Relaxed structures: Tl2ZrSe3

Films of Tl2ZrSe3 with (010) faces were cut to different thicknesses. Each has the bulk's composition, and bare surfaces. The in-plane lattice was held at the bulk's, and all atoms relaxed.

Tl2ZrSe3 (P21/m), relaxed in PBEsol:
{"group": "P2_1/m", "cell": {"a": 7.977, "b": 3.879, "c": 10.595, "beta": 96.46}, "sites": [["Se", "2e", 0.1261, 0.75, 0.69], ["Se", "2e", 0.303, 0.25, 0.9873], ["Se", "2e", 0.4457, 0.75, 0.2907], ["Tl", "2e", 0.0672, 0.75, 0.1567], ["Tl", "2e", 0.2544, 0.25, 0.5003], ["Zr", "2e", 0.4093, 0.75, 0.8348]]}

Tl2ZrSe3 (P21/m), relaxed in r2SCAN:
{"group": "P2_1/m", "cell": {"a": 8.17, "b": 3.949, "c": 10.808, "beta": 96.79}, "sites": [["Se", "2e", 0.1306, 0.75, 0.6919], ["Se", "2e", 0.3078, 0.25, 0.9855], ["Se", "2e", 0.4507, 0.75, 0.2875], ["Tl", "2e", 0.0638, 0.75, 0.1581], ["Tl", "2e", 0.2537, 0.25, 0.5033], ["Zr", "2e", 0.4092, 0.75, 0.8348]]}

The (010) surface of Tl2ZrSe3 (P21/m), 4.0 Å film, relaxed in HSE06:
12
Lattice="10.9672 -0.0431 0 -0.9504 8.1447 0 0 0 14.9901" pbc="T T F"
Se 9.995 5.085 6.013
Se 3.005 3.445 6.204
Tl 1.334 0.872 6.624
Tl 4.698 5.971 6.628
Se 7.853 1.225 6.912
Zr 1.184 4.698 7.374
Zr 8.832 3.404 7.616
Se 2.163 6.877 8.078
Tl 5.319 2.13 8.362
Tl 8.683 7.23 8.367
Se 7.012 4.656 8.786
Se 0.022 3.017 8.977

The (010) surface of Tl2ZrSe3 (P21/m), 4.0 Å film, relaxed in PBEsol:
12
Lattice="10.5961 -0.0083 0 -0.893 7.9277 0 0 0 14.9901" pbc="T T F"
Se 9.674 5.064 6.04
Se 2.99 3.342 6.192
Tl 4.678 5.866 6.642
Tl 1.262 0.834 6.658
Se 7.519 1.161 6.876
Zr 1.201 4.582 7.409
Zr 8.502 3.338 7.581
Se 2.184 6.759 8.114
Tl 5.025 2.053 8.348
Tl 8.441 7.085 8.333
Se 6.713 4.577 8.798
Se 0.029 2.855 8.95

The (010) surface of Tl2ZrSe3 (P21/m), 4.0 Å film, relaxed in r2SCAN:
12
Lattice="10.8058 -0.0424 0 -0.9361 8.1161 0 0 0 14.9901" pbc="T T F"
Se 9.841 5.051 5.996
Se 3.021 3.419 6.214
Tl 1.278 0.879 6.617
Tl 4.729 5.992 6.602
Se 7.71 1.177 6.939
Zr 1.195 4.692 7.37
Zr 8.674 3.382 7.621
Se 2.16 6.896 8.051
Tl 5.141 2.082 8.388
Tl 8.591 7.195 8.373
Se 6.848 4.655 8.776
Se 0.029 3.023 8.994

The (010) surface of Tl2ZrSe3 (P21/m), 6.0 Å film, relaxed in HSE06:
18
Lattice="10.9672 -0.0431 0 -0.9504 8.1447 0 0 0 16.9803" pbc="T T F"
Se 9.004 2.032 4.832
Tl 0.772 0.99 5.31
Tl 4.185 5.727 6.179
Se 2.567 3.356 6.544
Se -0.509 5.645 6.534
Zr 9.146 3.488 6.774
Tl 4.369 1.906 8.49
Se 10.593 2.179 8.49
Se 7.196 3.987 8.49
Zr 1.373 4.585 8.49
Se 2.66 6.778 8.49
Tl 8.488 6.89 8.49
Zr 9.146 3.488 10.206
Se 2.567 3.356 10.436
Se -0.509 5.645 10.446
Tl 4.185 5.727 10.801
Tl 0.772 0.99 11.671
Se 9.004 2.032 12.148

The (010) surface of Tl2ZrSe3 (P21/m), 6.0 Å film, relaxed in PBEsol:
18
Lattice="10.5961 -0.0083 0 -0.893 7.9277 0 0 0 16.9803" pbc="T T F"
Se 8.702 1.963 4.889
Tl 0.762 0.864 5.632
Tl 4.277 5.553 6.386
Se -0.518 5.56 6.549
Se 2.532 3.278 6.551
Zr 8.766 3.445 6.807
Tl 4.28 1.858 8.49
Se 10.218 2.11 8.49
Se 6.79 3.981 8.49
Zr 1.325 4.485 8.49
Se 2.579 6.695 8.49
Tl 8.116 6.799 8.49
Zr 8.766 3.445 10.173
Se 2.532 3.278 10.429
Se -0.518 5.56 10.432
Tl 4.277 5.553 10.595
Tl 0.762 0.864 11.348
Se 8.702 1.963 12.091

The (010) surface of Tl2ZrSe3 (P21/m), 6.0 Å film, relaxed in r2SCAN:
18
Lattice="10.8058 -0.0424 0 -0.9361 8.1161 0 0 0 16.9803" pbc="T T F"
Se 8.852 1.982 4.858
Tl 0.774 0.924 5.504
Tl 4.302 5.689 6.301
Se 2.568 3.378 6.543
Se -0.552 5.647 6.529
Zr 8.942 3.481 6.773
Tl 4.334 1.892 8.49
Se 10.405 2.173 8.49
Se 6.976 4.003 8.49
Zr 1.357 4.593 8.49
Se 2.632 6.799 8.49
Tl 8.287 6.903 8.49
Zr 8.942 3.481 10.208
Se 2.568 3.378 10.437
Se -0.552 5.647 10.451
Tl 4.302 5.689 10.679
Tl 0.774 0.924 11.476
Se 8.852 1.982 12.122

The (010) surface of Tl2ZrSe3 (P21/m), 8.0 Å film, relaxed in HSE06:
24
Lattice="10.9672 -0.0431 0 -0.9504 8.1447 0 0 0 18.9704" pbc="T T F"
Se 7.775 1.605 6.02
Se -0.564 5.407 6.31
Tl 4.558 5.805 6.394
Tl 1.461 0.54 6.457
Se 2.886 3.422 6.536
Zr 8.934 3.475 7.185
Tl 8.07 7.779 8.043
Tl 5.472 1.964 8.127
Zr 1.338 4.679 8.078
Se 2.441 7.01 8.144
Se 10.582 2.377 8.745
Se 7.207 4.451 8.76
Se 2.81 3.65 10.211
Se -0.565 5.725 10.226
Se 7.576 1.092 10.827
Tl 4.545 6.138 10.844
Tl 1.947 0.323 10.928
Zr 8.679 3.423 10.892
Zr 1.083 4.627 11.786
Se 7.131 4.68 12.435
Tl 8.556 7.562 12.514
Tl 5.459 2.297 12.577
Se 10.581 2.695 12.66
Se 2.242 6.497 12.95

The (010) surface of Tl2ZrSe3 (P21/m), 8.0 Å film, relaxed in PBEsol:
24
Lattice="10.5961 -0.0083 0 -0.893 7.9277 0 0 0 18.9704" pbc="T T F"
Se 7.453 1.496 6.092
Se -0.578 5.334 6.358
Tl 1.358 0.584 6.536
Se 2.887 3.348 6.564
Tl 4.602 5.71 6.63
Zr 8.603 3.392 7.218
Zr 1.318 4.58 8.102
Tl 7.857 7.494 8.086
Tl 5.211 1.856 8.189
Se 2.387 6.918 8.213
Se 10.265 2.31 8.764
Se 6.879 4.375 8.785
Se 2.824 3.544 10.185
Se -0.562 5.61 10.206
Se 7.316 1.002 10.757
Tl 4.492 6.063 10.781
Tl 1.846 0.426 10.885
Zr 8.385 3.34 10.868
Zr 1.1 4.527 11.753
Tl 5.101 2.209 12.341
Se 6.816 4.572 12.407
Tl 8.345 7.335 12.435
Se 10.281 2.586 12.612
Se 2.25 6.423 12.879

The (010) surface of Tl2ZrSe3 (P21/m), 8.0 Å film, relaxed in r2SCAN:
24
Lattice="10.8058 -0.0424 0 -0.9361 8.1161 0 0 0 18.9704" pbc="T T F"
Se 7.61 1.543 6.032
Se -0.59 5.382 6.302
Tl 1.404 0.565 6.461
Se 2.905 3.429 6.511
Tl 4.64 5.805 6.517
Zr 8.763 3.431 7.185
Zr 1.334 4.664 8.056
Se 2.41 7.018 8.142
Tl 7.944 7.692 8.076
Tl 5.3 1.891 8.154
Se 10.446 2.351 8.735
Se 7.037 4.412 8.773
Se 2.833 3.662 10.197
Se -0.577 5.723 10.236
Se 7.46 1.056 10.829
Tl 4.57 6.183 10.817
Tl 1.925 0.382 10.894
Zr 8.535 3.409 10.915
Zr 1.106 4.643 11.785
Tl 5.23 2.268 12.454
Se 6.965 4.645 12.459
Tl 8.466 7.508 12.509
Se 10.46 2.692 12.669
Se 2.26 6.53 12.938
